Relaxed structures from a DFT study of C at the Σ13 (31-40)[0001] symmetric tilt grain boundary in hcp Ru

They can include metastable forms and reference structures, such as a clean host or a free molecule. Learned potentials proposed many of the starting structures, and made any amorphous part.

A periodic cell (1 C and 144 Ru atoms), relaxed in r2SCAN with the first 24 atoms held:
145
Lattice="8.5247 0 0 4.2623 9.7498 0 0 0 23.9904" pbc="T T T"
Ru 3.197 2.252 0.565
Ru 7.459 2.252 0.565
Ru 5.328 8.077 0.669
Ru 9.591 8.077 0.669
Ru 7.459 9.561 0.87
Ru 11.722 9.561 0.87
Ru 5.328 5.434 0.982
Ru 9.591 5.434 0.982
Ru 3.197 6.902 1.822
Ru 7.459 6.902 1.822
Ru 5.328 2.799 1.96
Ru 9.591 2.799 1.96
Ru 5.328 7.674 22.031
Ru 9.591 7.674 22.031
Ru 3.197 2.027 22.169
Ru 7.459 2.027 22.169
Ru 1.066 0.559 23.008
Ru 5.328 0.559 23.008
Ru 3.197 4.686 23.12
Ru 7.459 4.686 23.12
Ru 5.328 3.202 23.321
Ru 9.591 3.202 23.321
Ru 3.197 7.127 23.426
Ru 7.459 7.127 23.426
Ru 3.197 4.314 2.213
Ru 7.46 4.314 2.212
Ru 1.066 0.194 2.474
Ru 5.329 0.194 2.474
Ru 3.198 1.636 3.034
Ru 7.46 1.636 3.034
Ru 5.328 7.289 3.228
Ru 9.591 7.289 3.228
Ru 7.46 8.798 3.568
Ru 11.723 8.797 3.569
Ru 5.329 4.686 3.738
Ru 9.591 4.685 3.738
Ru 3.198 6.152 4.309
Ru 7.46 6.154 4.308
Ru 1.067 2.055 4.521
Ru 5.328 2.054 4.521
Ru 3.198 3.556 4.853
Ru 7.46 3.555 4.853
Ru 5.33 9.195 5.068
Ru 9.591 9.195 5.068
Ru 3.198 0.929 5.608
Ru 7.46 0.93 5.607
Ru 5.328 6.558 5.799
Ru 9.591 6.559 5.799
Ru 7.46 8.063 6.163
Ru 11.723 8.064 6.161
Ru 5.333 3.947 6.365
Ru 9.589 3.947 6.365
Ru 3.197 5.428 6.898
Ru 7.46 5.434 6.886
Ru 1.065 1.316 7.119
Ru 5.331 1.316 7.119
Ru 3.198 2.823 7.459
Ru 7.461 2.825 7.462
Ru 5.331 8.46 7.654
Ru 9.589 8.46 7.654
Ru 3.198 0.19 8.225
Ru 7.46 0.174 8.212
Ru 5.332 5.826 8.4
Ru 9.589 5.826 8.4
Ru 7.461 7.334 8.744
Ru 11.723 7.329 8.736
Ru 5.337 3.239 8.957
Ru 9.585 3.24 8.958
Ru 3.199 4.685 9.476
Ru 7.461 4.702 9.513
Ru 1.068 0.56 9.735
Ru 5.329 0.56 9.735
Ru 3.199 2.077 10.015
Ru 7.461 2.055 10.015
Ru 5.327 7.731 10.155
Ru 9.596 7.731 10.155
Ru 7.461 9.229 10.963
Ru 11.724 9.181 10.96
Ru 5.295 5.076 11.054
Ru 9.628 5.076 11.054
Ru 3.199 6.557 11.301
Ru 7.461 6.584 11.291
Ru 5.354 2.535 11.417
Ru 9.568 2.535 11.417
Ru 7.462 4.016 12.252
Ru 3.198 1.65 12.646
Ru 5.301 7.492 12.555
Ru 9.619 7.491 12.554
Ru 7.46 1.524 12.673
Ru 1.093 0.144 12.88
Ru 5.304 0.144 12.881
Ru 3.197 4.3 12.97
Ru 5.312 2.801 13.803
Ru 9.609 2.8 13.803
C 7.456 4.982 13.897
Ru 7.46 6.998 13.932
Ru 3.197 6.92 13.956
Ru 5.343 5.372 14.159
Ru 9.575 5.372 14.158
Ru 11.722 9.513 14.519
Ru 7.46 9.579 14.519
Ru 5.337 8.091 15.046
Ru 9.583 8.092 15.046
Ru 3.197 2.435 15.238
Ru 7.46 2.427 15.267
Ru 1.065 0.933 15.594
Ru 5.33 0.933 15.594
Ru 3.197 5.048 15.732
Ru 7.46 5.04 15.843
Ru 5.309 3.573 16.324
Ru 9.611 3.573 16.323
Ru 7.459 7.696 16.548
Ru 11.722 7.68 16.533
Ru 5.327 6.18 16.883
Ru 9.591 6.18 16.884
Ru 3.197 0.549 17.091
Ru 7.46 0.551 17.075
Ru 5.324 8.817 17.627
Ru 9.594 8.817 17.627
Ru 3.197 3.181 17.825
Ru 7.46 3.195 17.814
Ru 1.063 1.68 18.182
Ru 5.33 1.68 18.182
Ru 3.198 5.792 18.379
Ru 7.46 5.811 18.429
Ru 5.33 4.313 18.922
Ru 9.59 4.313 18.922
Ru 7.46 8.428 19.14
Ru 11.722 8.426 19.136
Ru 5.321 6.926 19.47
Ru 9.598 6.926 19.469
Ru 3.197 1.278 19.677
Ru 7.46 1.269 19.682
Ru 5.33 9.558 20.254
Ru 9.59 9.558 20.255
Ru 3.197 3.915 20.418
Ru 7.46 3.918 20.424
Ru 1.065 2.41 20.76
Ru 5.33 2.41 20.761
Ru 3.197 6.506 20.955
Ru 7.459 6.514 20.958
Ru 5.327 5.066 21.514
Ru 9.592 5.066 21.514
Ru 7.46 9.189 21.782
Ru 11.722 9.189 21.778

A periodic cell (1 C and 143 Ru atoms), relaxed in r2SCAN with the first 24 atoms held:
144
Lattice="8.5247 0 0 4.2623 9.7498 0 0 0 23.9904" pbc="T T T"
Ru 3.197 2.252 0.565
Ru 7.459 2.252 0.565
Ru 5.328 8.077 0.669
Ru 9.591 8.077 0.669
Ru 7.459 9.561 0.87
Ru 11.722 9.561 0.87
Ru 5.328 5.434 0.982
Ru 9.591 5.434 0.982
Ru 3.197 6.902 1.822
Ru 7.459 6.902 1.822
Ru 5.328 2.799 1.96
Ru 9.591 2.799 1.96
Ru 5.328 7.674 22.031
Ru 9.591 7.674 22.031
Ru 3.197 2.027 22.169
Ru 7.459 2.027 22.169
Ru 1.066 0.559 23.008
Ru 5.328 0.559 23.008
Ru 3.197 4.686 23.12
Ru 7.459 4.686 23.12
Ru 5.328 3.202 23.321
Ru 9.591 3.202 23.321
Ru 3.197 7.127 23.426
Ru 7.459 7.127 23.426
Ru 3.196 4.311 2.228
Ru 7.459 4.312 2.229
Ru 1.065 0.187 2.49
Ru 5.327 0.188 2.489
Ru 3.196 1.634 3.046
Ru 7.461 1.634 3.046
Ru 5.328 7.281 3.244
Ru 9.59 7.28 3.246
Ru 7.46 8.787 3.587
Ru 11.721 8.787 3.585
Ru 5.327 4.677 3.757
Ru 9.59 4.678 3.758
Ru 3.195 6.146 4.33
Ru 7.46 6.145 4.333
Ru 1.065 2.041 4.545
Ru 5.326 2.043 4.539
Ru 3.192 3.547 4.877
Ru 7.465 3.546 4.882
Ru 5.328 9.182 5.088
Ru 9.591 9.179 5.09
Ru 3.195 0.914 5.633
Ru 7.459 0.914 5.634
Ru 5.327 6.545 5.833
Ru 9.587 6.539 5.838
Ru 7.454 8.056 6.199
Ru 11.724 8.053 6.193
Ru 5.33 3.932 6.386
Ru 9.592 3.919 6.432
Ru 3.19 5.414 6.933
Ru 7.453 5.409 6.937
Ru 1.068 1.298 7.158
Ru 5.327 1.301 7.152
Ru 3.192 2.801 7.49
Ru 7.458 2.8 7.482
Ru 5.327 8.47 7.712
Ru 9.591 8.454 7.686
Ru 3.2 0.172 8.257
Ru 7.459 0.178 8.262
Ru 5.325 5.797 8.426
Ru 9.579 5.79 8.453
Ru 7.466 7.311 8.777
Ru 11.719 7.315 8.773
Ru 5.322 3.213 8.969
Ru 9.562 3.2 9.016
Ru 3.195 4.66 9.499
Ru 7.473 4.646 9.562
Ru 1.071 0.514 9.811
Ru 5.33 0.545 9.793
Ru 7.471 2.039 10.091
Ru 3.161 2.098 10.089
Ru 5.338 7.672 10.177
Ru 9.59 7.691 10.178
Ru 7.477 9.171 11.017
Ru 11.743 9.154 11.02
Ru 5.315 5.059 11.162
Ru 9.663 4.779 11.259
Ru 3.163 6.522 11.322
Ru 7.448 6.527 11.343
Ru 5.369 2.611 11.418
C 2.208 3.165 11.638
Ru 9.585 7.508 12.545
Ru 3.235 1.684 12.648
Ru 7.471 1.668 12.591
Ru 5.299 7.477 12.553
Ru 1.074 0.163 12.845
Ru 5.361 0.196 12.863
Ru 7.406 4.349 12.975
Ru 3.242 4.372 13.045
Ru 9.578 2.905 13.546
Ru 5.353 2.852 13.81
Ru 7.466 6.975 13.949
Ru 3.19 6.954 13.96
Ru 5.349 5.457 14.237
Ru 9.583 5.453 14.21
Ru 7.467 9.569 14.468
Ru 11.731 9.572 14.477
Ru 5.339 8.133 15.018
Ru 9.597 8.127 15.034
Ru 3.196 2.481 15.186
Ru 7.486 2.47 15.171
Ru 1.076 0.985 15.499
Ru 5.335 0.976 15.559
Ru 3.197 5.071 15.741
Ru 7.465 5.072 15.731
Ru 9.597 3.589 16.23
Ru 5.338 3.596 16.299
Ru 7.464 7.712 16.518
Ru 11.727 7.714 16.512
Ru 9.593 6.2 16.848
Ru 5.332 6.202 16.853
Ru 3.192 0.576 17.047
Ru 7.475 0.579 17.046
Ru 5.332 8.84 17.599
Ru 9.596 8.837 17.606
Ru 3.197 3.2 17.789
Ru 7.472 3.201 17.782
Ru 1.071 1.696 18.147
Ru 5.333 1.693 18.158
Ru 3.201 5.811 18.362
Ru 7.464 5.81 18.36
Ru 5.333 4.325 18.9
Ru 9.595 4.323 18.884
Ru 7.463 8.441 19.119
Ru 11.726 8.441 19.121
Ru 5.331 6.941 19.453
Ru 9.594 6.936 19.451
Ru 3.199 1.288 19.656
Ru 7.465 1.289 19.656
Ru 5.331 9.567 20.238
Ru 9.594 9.566 20.241
Ru 3.2 3.923 20.399
Ru 7.464 3.923 20.398
Ru 1.068 2.42 20.74
Ru 5.331 2.42 20.746
Ru 3.198 6.518 20.943
Ru 7.463 6.519 20.942
Ru 5.33 5.067 21.5
Ru 9.592 5.067 21.497
Ru 7.461 9.191 21.769
Ru 11.724 9.191 21.769

A periodic cell (1 C and 144 Ru atoms), relaxed in r2SCAN with the first 24 atoms held:
145
Lattice="8.5247 0 0 4.2623 9.7498 0 0 0 23.9904" pbc="T T T"
Ru 3.197 2.252 0.565
Ru 7.459 2.252 0.565
Ru 5.328 8.077 0.669
Ru 9.591 8.077 0.669
Ru 7.459 9.561 0.87
Ru 11.722 9.561 0.87
Ru 5.328 5.434 0.982
Ru 9.591 5.434 0.982
Ru 3.197 6.902 1.822
Ru 7.459 6.902 1.822
Ru 5.328 2.799 1.96
Ru 9.591 2.799 1.96
Ru 5.328 7.674 22.031
Ru 9.591 7.674 22.031
Ru 3.197 2.027 22.169
Ru 7.459 2.027 22.169
Ru 1.066 0.559 23.008
Ru 5.328 0.559 23.008
Ru 3.197 4.686 23.12
Ru 7.459 4.686 23.12
Ru 5.328 3.202 23.321
Ru 9.591 3.202 23.321
Ru 3.197 7.127 23.426
Ru 7.459 7.127 23.426
Ru 3.197 4.311 2.212
Ru 7.459 4.311 2.21
Ru 1.066 0.188 2.476
Ru 5.328 0.187 2.474
Ru 3.198 1.625 3.029
Ru 7.459 1.625 3.029
Ru 5.329 7.268 3.229
Ru 9.59 7.272 3.227
Ru 7.46 8.785 3.572
Ru 11.722 8.784 3.569
Ru 5.329 4.667 3.742
Ru 9.59 4.671 3.734
Ru 3.201 6.131 4.308
Ru 7.456 6.131 4.31
Ru 1.067 2.025 4.512
Ru 5.327 2.032 4.519
Ru 3.195 3.534 4.854
Ru 7.462 3.534 4.854
Ru 5.328 9.166 5.068
Ru 9.591 9.17 5.065
Ru 3.197 0.898 5.604
Ru 7.459 0.899 5.605
Ru 5.329 6.532 5.805
Ru 9.593 6.538 5.786
Ru 7.455 8.038 6.161
Ru 11.722 8.04 6.166
Ru 5.327 3.916 6.366
Ru 9.59 3.934 6.367
Ru 3.218 5.4 6.886
Ru 7.439 5.402 6.895
Ru 1.067 1.281 7.111
Ru 5.33 1.29 7.116
Ru 7.462 2.789 7.445
Ru 3.199 2.794 7.462
Ru 5.329 8.43 7.662
Ru 9.589 8.438 7.651
Ru 3.206 0.146 8.214
Ru 7.451 0.144 8.222
Ru 9.565 5.777 8.312
Ru 5.337 5.772 8.418
Ru 3.22 7.306 8.739
Ru 7.441 7.302 8.748
Ru 9.573 3.131 8.922
Ru 5.382 3.179 8.944
Ru 3.191 4.603 9.515
Ru 7.471 4.624 9.563
Ru 1.073 0.477 9.711
Ru 5.339 0.536 9.755
Ru 3.21 2.008 10
Ru 7.457 2.01 10.023
C 10.244 5.803 10.174
Ru 5.332 7.663 10.169
Ru 9.552 7.733 10.169
Ru 7.447 9.148 11.008
Ru 11.733 9.182 11.008
Ru 5.348 5.037 11.238
Ru 9.593 2.448 11.376
Ru 5.301 2.591 11.415
Ru 3.2 6.532 11.384
Ru 7.469 6.519 11.354
Ru 9.57 4.801 11.651
Ru 5.387 7.532 12.566
Ru 9.571 7.574 12.581
Ru 3.193 1.686 12.672
Ru 7.45 1.697 12.668
Ru 1.056 0.22 12.897
Ru 5.326 0.23 12.889
Ru 3.259 4.34 13.143
Ru 7.407 4.36 13.125
Ru 5.335 2.851 13.829
Ru 9.587 2.872 13.799
Ru 3.199 7.006 13.959
Ru 7.466 6.997 13.985
Ru 5.321 5.493 14.263
Ru 9.586 5.48 14.258
Ru 7.456 9.587 14.508
Ru 11.723 9.592 14.503
Ru 5.322 8.132 15.062
Ru 9.594 8.133 15.072
Ru 3.195 2.487 15.233
Ru 7.461 2.487 15.238
Ru 1.063 0.984 15.591
Ru 5.326 0.987 15.597
Ru 3.193 5.108 15.765
Ru 7.459 5.101 15.77
Ru 5.327 3.617 16.325
Ru 9.591 3.622 16.32
Ru 7.459 7.718 16.552
Ru 11.721 7.719 16.552
Ru 5.326 6.218 16.884
Ru 9.59 6.226 16.9
Ru 3.194 0.58 17.09
Ru 7.46 0.581 17.091
Ru 5.329 8.846 17.63
Ru 9.59 8.845 17.635
Ru 3.195 3.21 17.82
Ru 7.46 3.21 17.822
Ru 1.065 1.704 18.183
Ru 5.327 1.706 18.184
Ru 3.198 5.819 18.393
Ru 7.457 5.819 18.394
Ru 5.328 4.332 18.925
Ru 9.591 4.333 18.923
Ru 7.458 8.448 19.144
Ru 11.723 8.448 19.142
Ru 5.327 6.947 19.475
Ru 9.589 6.946 19.476
Ru 3.196 1.297 19.676
Ru 7.459 1.296 19.675
Ru 5.328 9.574 20.259
Ru 9.59 9.574 20.261
Ru 3.197 3.929 20.422
Ru 7.46 3.93 20.422
Ru 1.065 2.426 20.761
Ru 5.328 2.426 20.761
Ru 3.196 6.522 20.957
Ru 7.46 6.522 20.957
Ru 5.328 5.074 21.518
Ru 9.59 5.074 21.519
Ru 7.459 9.192 21.785
Ru 11.722 9.192 21.785

A periodic cell (1 C and 144 Ru atoms), relaxed in r2SCAN with the first 24 atoms held:
145
Lattice="8.5247 0 0 4.2623 9.7498 0 0 0 23.9904" pbc="T T T"
Ru 3.197 2.252 0.565
Ru 7.459 2.252 0.565
Ru 5.328 8.077 0.669
Ru 9.591 8.077 0.669
Ru 7.459 9.561 0.87
Ru 11.722 9.561 0.87
Ru 5.328 5.434 0.982
Ru 9.591 5.434 0.982
Ru 3.197 6.902 1.822
Ru 7.459 6.902 1.822
Ru 5.328 2.799 1.96
Ru 9.591 2.799 1.96
Ru 5.328 7.674 22.031
Ru 9.591 7.674 22.031
Ru 3.197 2.027 22.169
Ru 7.459 2.027 22.169
Ru 1.066 0.559 23.008
Ru 5.328 0.559 23.008
Ru 3.197 4.686 23.12
Ru 7.459 4.686 23.12
Ru 5.328 3.202 23.321
Ru 9.591 3.202 23.321
Ru 3.197 7.127 23.426
Ru 7.459 7.127 23.426
Ru 3.198 4.312 2.214
Ru 7.462 4.312 2.215
Ru 1.066 0.187 2.478
Ru 5.33 0.186 2.48
Ru 3.199 1.623 3.033
Ru 7.463 1.632 3.038
Ru 5.332 7.275 3.231
Ru 9.589 7.278 3.231
Ru 7.461 8.786 3.573
Ru 11.724 8.79 3.572
Ru 5.336 4.674 3.74
Ru 9.592 4.668 3.746
Ru 3.195 6.145 4.311
Ru 7.462 6.137 4.318
Ru 1.07 2.042 4.529
Ru 5.332 2.036 4.521
Ru 3.206 3.534 4.834
Ru 7.459 3.538 4.863
Ru 5.328 9.175 5.071
Ru 9.594 9.176 5.074
Ru 3.199 0.894 5.614
Ru 7.456 0.912 5.614
Ru 5.356 6.552 5.807
Ru 9.566 6.561 5.804
Ru 7.457 8.047 6.18
Ru 11.725 8.044 6.173
Ru 5.344 3.93 6.372
Ru 9.58 3.933 6.353
Ru 3.238 5.513 6.796
Ru 7.442 5.418 6.931
Ru 1.046 1.269 7.121
Ru 5.348 1.285 7.126
Ru 3.231 2.698 7.444
Ru 7.451 2.795 7.463
Ru 5.328 8.439 7.685
Ru 9.591 8.425 7.691
C 2.396 4.371 8.143
Ru 3.2 0.156 8.238
Ru 7.455 0.15 8.252
Ru 5.306 5.775 8.46
Ru 9.573 5.833 8.451
Ru 3.205 7.328 8.791
Ru 7.416 7.299 8.779
Ru 9.55 3.13 8.985
Ru 5.355 3.182 8.963
Ru 7.45 4.654 9.586
Ru 1.051 0.531 9.776
Ru 5.331 0.516 9.785
Ru 3.208 4.547 9.908
Ru 3.205 1.954 10.06
Ru 7.423 2.03 10.059
Ru 5.316 7.686 10.187
Ru 9.588 7.69 10.186
Ru 7.444 9.168 11.042
Ru 11.721 9.197 11.03
Ru 5.382 5.112 11.271
Ru 9.529 5.114 11.322
Ru 5.293 2.612 11.428
Ru 9.614 2.595 11.424
Ru 3.189 6.562 11.397
Ru 7.456 6.574 11.357
Ru 5.34 7.547 12.583
Ru 9.57 7.549 12.586
Ru 3.194 1.684 12.692
Ru 7.458 1.713 12.669
Ru 1.056 0.24 12.872
Ru 5.332 0.235 12.872
Ru 3.207 4.34 12.964
Ru 7.451 4.364 13.038
Ru 5.331 2.872 13.824
Ru 9.58 2.877 13.821
Ru 3.195 6.982 13.976
Ru 7.456 6.98 13.986
Ru 5.326 5.468 14.229
Ru 9.588 5.467 14.226
Ru 7.456 9.577 14.488
Ru 11.719 9.584 14.485
Ru 5.323 8.134 15.063
Ru 9.592 8.135 15.063
Ru 3.193 2.487 15.238
Ru 7.457 2.484 15.239
Ru 1.063 0.982 15.579
Ru 5.325 0.981 15.581
Ru 3.194 5.087 15.758
Ru 7.458 5.088 15.755
Ru 5.325 3.616 16.324
Ru 9.591 3.616 16.326
Ru 7.458 7.714 16.545
Ru 11.72 7.717 16.545
Ru 5.326 6.216 16.873
Ru 9.589 6.217 16.875
Ru 3.195 0.577 17.078
Ru 7.458 0.577 17.079
Ru 5.327 8.841 17.63
Ru 9.589 8.841 17.631
Ru 3.196 3.204 17.823
Ru 7.458 3.205 17.821
Ru 1.064 1.701 18.179
Ru 5.327 1.701 18.179
Ru 3.196 5.813 18.377
Ru 7.458 5.814 18.38
Ru 5.328 4.328 18.922
Ru 9.59 4.328 18.922
Ru 7.459 8.443 19.141
Ru 11.721 8.443 19.139
Ru 5.327 6.94 19.468
Ru 9.59 6.94 19.468
Ru 3.196 1.291 19.672
Ru 7.458 1.291 19.673
Ru 5.328 9.57 20.257
Ru 9.59 9.57 20.256
Ru 3.197 3.928 20.421
Ru 7.459 3.928 20.421
Ru 1.065 2.423 20.758
Ru 5.328 2.423 20.758
Ru 3.196 6.521 20.954
Ru 7.459 6.52 20.954
Ru 5.327 5.073 21.515
Ru 9.59 5.073 21.516
Ru 7.459 9.191 21.781
Ru 11.722 9.191 21.782

A periodic cell (1 C and 144 Ru atoms), relaxed in r2SCAN with the first 24 atoms held:
145
Lattice="8.5247 0 0 4.2623 9.7498 0 0 0 23.9904" pbc="T T T"
Ru 3.197 2.252 0.565
Ru 7.459 2.252 0.565
Ru 5.328 8.077 0.669
Ru 9.591 8.077 0.669
Ru 7.459 9.561 0.87
Ru 11.722 9.561 0.87
Ru 5.328 5.434 0.982
Ru 9.591 5.434 0.982
Ru 3.197 6.902 1.822
Ru 7.459 6.902 1.822
Ru 5.328 2.799 1.96
Ru 9.591 2.799 1.96
Ru 5.328 7.674 22.031
Ru 9.591 7.674 22.031
Ru 3.197 2.027 22.169
Ru 7.459 2.027 22.169
Ru 1.066 0.559 23.008
Ru 5.328 0.559 23.008
Ru 3.197 4.686 23.12
Ru 7.459 4.686 23.12
Ru 5.328 3.202 23.321
Ru 9.591 3.202 23.321
Ru 3.197 7.127 23.426
Ru 7.459 7.127 23.426
Ru 3.197 4.308 2.211
Ru 7.46 4.309 2.211
Ru 1.066 0.179 2.471
Ru 5.328 0.18 2.474
Ru 3.199 1.615 3.026
Ru 7.459 1.615 3.025
Ru 5.329 7.258 3.226
Ru 9.591 7.261 3.224
Ru 7.458 8.775 3.57
Ru 11.723 8.775 3.57
Ru 5.329 4.659 3.743
Ru 9.591 4.662 3.737
Ru 3.205 6.118 4.306
Ru 7.452 6.118 4.306
Ru 1.067 2.014 4.512
Ru 5.329 2.021 4.518
Ru 3.198 3.523 4.851
Ru 7.46 3.523 4.85
Ru 5.329 9.159 5.061
Ru 9.591 9.161 5.066
Ru 3.208 0.884 5.598
Ru 7.45 0.884 5.598
Ru 5.329 6.511 5.806
Ru 9.591 6.52 5.758
Ru 7.46 8.017 6.162
Ru 11.724 8.018 6.162
Ru 9.592 3.905 6.345
Ru 5.33 3.902 6.365
Ru 3.208 5.389 6.893
Ru 7.45 5.389 6.893
Ru 1.067 1.216 7.061
Ru 5.329 1.27 7.11
Ru 3.204 2.761 7.44
Ru 7.455 2.761 7.44
Ru 5.329 8.402 7.662
Ru 9.592 8.402 7.665
Ru 3.21 0.121 8.205
Ru 7.45 0.121 8.205
Ru 9.592 5.833 8.322
Ru 5.33 5.76 8.42
Ru 3.211 7.291 8.766
Ru 7.447 7.291 8.766
Ru 9.592 3.055 8.882
Ru 5.33 3.178 8.949
Ru 3.177 4.621 9.57
Ru 7.484 4.622 9.571
Ru 1.068 0.465 9.696
Ru 5.33 0.461 9.769
C 9.594 4.752 9.926
Ru 3.225 1.973 10.012
Ru 7.436 1.974 10.012
Ru 5.33 7.648 10.165
Ru 9.591 7.66 10.175
Ru 7.443 9.132 11.02
Ru 11.739 9.132 11.02
Ru 5.331 4.988 11.174
Ru 1.068 2.429 11.357
Ru 5.329 2.564 11.412
Ru 3.217 6.525 11.377
Ru 7.44 6.526 11.378
Ru 9.587 4.841 11.805
Ru 5.328 7.545 12.561
Ru 9.592 7.561 12.573
Ru 3.205 1.715 12.672
Ru 7.453 1.716 12.672
Ru 5.329 0.23 12.897
Ru 1.067 0.254 12.894
Ru 3.255 4.399 13.152
Ru 7.401 4.4 13.153
Ru 5.328 2.883 13.824
Ru 9.592 2.961 13.771
Ru 3.198 7.028 13.99
Ru 7.461 7.028 13.989
Ru 5.328 5.522 14.289
Ru 9.591 5.543 14.35
Ru 7.456 9.619 14.506
Ru 11.727 9.619 14.505
Ru 5.329 8.161 15.064
Ru 9.591 8.169 15.074
Ru 3.19 2.514 15.234
Ru 7.466 2.514 15.234
Ru 1.066 1.01 15.586
Ru 5.328 1.018 15.598
Ru 3.202 5.126 15.792
Ru 7.454 5.126 15.792
Ru 5.329 3.634 16.331
Ru 9.59 3.643 16.331
Ru 7.461 7.745 16.556
Ru 11.721 7.745 16.556
Ru 5.328 6.242 16.891
Ru 9.59 6.249 16.923
Ru 3.194 0.604 17.089
Ru 7.461 0.604 17.089
Ru 5.329 8.869 17.63
Ru 9.591 8.867 17.64
Ru 3.197 3.227 17.826
Ru 7.461 3.227 17.826
Ru 1.066 1.722 18.185
Ru 5.328 1.722 18.186
Ru 3.202 5.838 18.403
Ru 7.455 5.838 18.403
Ru 5.329 4.347 18.929
Ru 9.591 4.348 18.928
Ru 7.458 8.462 19.147
Ru 11.724 8.462 19.148
Ru 5.328 6.964 19.481
Ru 9.591 6.962 19.483
Ru 3.197 1.308 19.677
Ru 7.46 1.308 19.676
Ru 5.329 9.583 20.264
Ru 9.591 9.584 20.265
Ru 3.197 3.937 20.425
Ru 7.461 3.937 20.425
Ru 1.066 2.434 20.762
Ru 5.328 2.435 20.762
Ru 3.197 6.529 20.959
Ru 7.46 6.529 20.959
Ru 5.329 5.079 21.521
Ru 9.591 5.08 21.524
Ru 7.46 9.195 21.788
Ru 11.723 9.195 21.788

A periodic cell (1 C and 144 Ru atoms), relaxed in r2SCAN with the first 24 atoms held:
145
Lattice="8.5247 0 0 4.2623 9.7498 0 0 0 23.9904" pbc="T T T"
Ru 3.197 2.252 0.565
Ru 7.459 2.252 0.565
Ru 5.328 8.077 0.669
Ru 9.591 8.077 0.669
Ru 7.459 9.561 0.87
Ru 11.722 9.561 0.87
Ru 5.328 5.434 0.982
Ru 9.591 5.434 0.982
Ru 3.197 6.902 1.822
Ru 7.459 6.902 1.822
Ru 5.328 2.799 1.96
Ru 9.591 2.799 1.96
Ru 5.328 7.674 22.031
Ru 9.591 7.674 22.031
Ru 3.197 2.027 22.169
Ru 7.459 2.027 22.169
Ru 1.066 0.559 23.008
Ru 5.328 0.559 23.008
Ru 3.197 4.686 23.12
Ru 7.459 4.686 23.12
Ru 5.328 3.202 23.321
Ru 9.591 3.202 23.321
Ru 3.197 7.127 23.426
Ru 7.459 7.127 23.426
Ru 3.197 4.314 2.216
Ru 7.459 4.313 2.213
Ru 1.066 0.189 2.473
Ru 5.329 0.188 2.478
Ru 3.199 1.632 3.034
Ru 7.457 1.635 3.034
Ru 5.328 7.276 3.225
Ru 9.591 7.285 3.231
Ru 7.459 8.791 3.574
Ru 11.723 8.79 3.576
Ru 5.33 4.679 3.742
Ru 9.59 4.683 3.736
Ru 3.199 6.15 4.316
Ru 7.457 6.151 4.316
Ru 5.329 2.049 4.52
Ru 1.064 2.053 4.511
Ru 3.202 3.554 4.853
Ru 7.459 3.557 4.863
Ru 5.329 9.197 5.073
Ru 9.59 9.179 5.075
Ru 3.226 0.916 5.605
Ru 7.433 0.912 5.594
Ru 5.326 6.557 5.814
Ru 9.59 6.561 5.813
Ru 7.456 8.059 6.177
Ru 11.723 8.066 6.194
Ru 9.598 3.964 6.348
Ru 5.324 3.947 6.369
Ru 3.195 5.429 6.907
Ru 7.461 5.421 6.907
Ru 1.097 1.282 6.983
Ru 5.319 1.3 7.133
Ru 7.441 2.834 7.442
Ru 3.215 2.816 7.46
Ru 5.339 8.421 7.681
Ru 9.554 8.459 7.676
Ru 7.445 0.133 8.259
Ru 3.189 0.172 8.281
Ru 5.326 5.804 8.394
Ru 9.586 5.838 8.409
C 8.824 1.53 8.747
Ru 7.457 7.317 8.765
Ru 11.723 7.318 8.757
Ru 5.322 3.212 8.96
Ru 9.621 3.345 8.98
Ru 3.22 4.671 9.505
Ru 7.435 4.689 9.508
Ru 5.315 0.531 9.83
Ru 1.067 0.384 10.095
Ru 3.186 2.053 10.058
Ru 7.425 2.095 10.12
Ru 5.336 7.643 10.186
Ru 9.595 7.691 10.178
Ru 9.594 5.027 11.09
Ru 7.529 9.138 11.098
Ru 5.342 5.032 11.154
Ru 11.639 9.091 11.221
Ru 3.2 6.489 11.339
Ru 7.47 6.51 11.347
Ru 5.264 2.616 11.451
Ru 9.617 2.641 11.492
Ru 5.327 7.471 12.57
Ru 9.6 7.47 12.561
Ru 3.195 1.673 12.704
Ru 7.46 1.687 12.679
Ru 1.077 0.165 12.91
Ru 5.318 0.206 12.905
Ru 3.19 4.307 13.012
Ru 7.47 4.329 13.017
Ru 5.334 2.851 13.838
Ru 9.584 2.846 13.857
Ru 3.198 6.948 13.963
Ru 7.461 6.953 13.969
Ru 5.331 5.437 14.23
Ru 9.589 5.439 14.236
Ru 7.458 9.555 14.5
Ru 11.72 9.559 14.476
Ru 5.326 8.111 15.046
Ru 9.592 8.112 15.038
Ru 3.196 2.459 15.258
Ru 7.457 2.458 15.257
Ru 1.064 0.953 15.598
Ru 5.328 0.952 15.587
Ru 3.198 5.062 15.753
Ru 7.458 5.064 15.755
Ru 5.326 3.594 16.334
Ru 9.59 3.597 16.339
Ru 7.459 7.696 16.538
Ru 11.722 7.697 16.534
Ru 5.327 6.191 16.871
Ru 9.59 6.194 16.866
Ru 3.197 0.555 17.09
Ru 7.457 0.553 17.087
Ru 5.327 8.822 17.627
Ru 9.591 8.823 17.625
Ru 3.198 3.191 17.83
Ru 7.459 3.192 17.827
Ru 1.065 1.683 18.186
Ru 5.329 1.683 18.184
Ru 3.196 5.802 18.378
Ru 7.46 5.801 18.38
Ru 5.329 4.319 18.923
Ru 9.591 4.319 18.926
Ru 7.46 8.431 19.139
Ru 11.722 8.43 19.137
Ru 5.328 6.928 19.467
Ru 9.59 6.929 19.466
Ru 3.197 1.279 19.678
Ru 7.459 1.278 19.678
Ru 5.328 9.561 20.253
Ru 9.591 9.56 20.252
Ru 3.197 3.922 20.423
Ru 7.46 3.922 20.422
Ru 1.066 2.414 20.762
Ru 5.328 2.414 20.761
Ru 3.197 6.512 20.955
Ru 7.46 6.512 20.955
Ru 5.328 5.069 21.516
Ru 9.59 5.069 21.516
Ru 7.459 9.189 21.779
Ru 11.722 9.189 21.778
